Relaxed surfaces of ThCuSe (P4/nmm)

Miller indices refer to the conventional cell with roughly a = 4.1 Å, c = 8.5 Å. A slab's termination, or an adsorbate's site, needn't be the most stable one. Unless it was free, the lattice is the bulk crystal's, which may come from another functional.

A (001) slab with F added as an adsorbate (4 Cu, 1 F, 4 Se and 4 Th atoms), relaxed in r2SCAN with the first 8 atoms held:
13
Lattice="4.0141 4.0141 0 -4.0141 4.0141 0 0 0 21.9818" pbc="T T F"
Se -1.004 3.011 6.453
Se 3.011 3.011 6.453
Th 1.004 1.004 7.564
Th 1.004 5.018 7.564
Cu -1.004 1.004 9.741
Cu -3.011 3.011 9.741
Cu 1.004 3.011 9.741
Cu -1.004 5.018 9.741
Th -1.003 3.011 11.852
Th 3.01 3.01 12.276
Se 1.003 1.003 12.867
Se 1.004 5.019 12.867
F 3.009 3.009 14.346

A (001) slab (4 Cu, 4 Se and 4 Th atoms, net moment 2.1 μB), relaxed in r2SCAN with the first 8 atoms held:
12
Lattice="4.0141 4.0141 0 -4.0141 4.0141 0 0 0 21.9818" pbc="T T F"
Se -1.004 3.011 6.453
Se 3.011 3.011 6.453
Th 1.004 1.004 7.564
Th 1.004 5.018 7.564
Cu -1.004 1.004 9.741
Cu -3.011 3.011 9.741
Cu 1.004 3.011 9.741
Cu -1.004 5.018 9.741
Th -1.003 3.011 11.916
Th 3.011 3.011 11.916
Se 1.003 1.003 13.03
Se 1.004 5.018 13.03
